Relaxed point defects in SmY2Pd2 (R-3)

Each is one defect in a periodic cell, named by the atoms that it adds and removes. Nearby atoms may have rearranged, and its site needn't be the most stable one. Unless it was free, the lattice is the bulk crystal's, which may come from another functional.

One interstitial H atom (HPd6Sm3Y6), relaxed in r2SCAN with the lattice free:
16
Lattice="4.4322 2.5589 -10.9495 -4.4321 2.5589 -10.9495 0 0 16.4242" pbc="T T T"
Sm 0.007 5.112 -18.475
Y 1.159 3.357 -12.188
H 0.007 5.112 -11.336
Pd 1.935 2.972 -9.308
Sm 0.007 5.112 -8.988
Pd -1.617 3.123 -7.109
Y 0.951 1.87 -6.713
Sm 0.007 5.112 -5.497
Y -2.307 2.7 -4.266
Pd 0.896 2.735 -3.833
Pd -0.905 2.395 -1.635
Y 2.342 2.433 -1.238
Y -0.926 3.205 1.209
Pd 1.621 1.954 1.642
Pd -1.891 2.143 3.84
Y -1.179 1.756 6.684
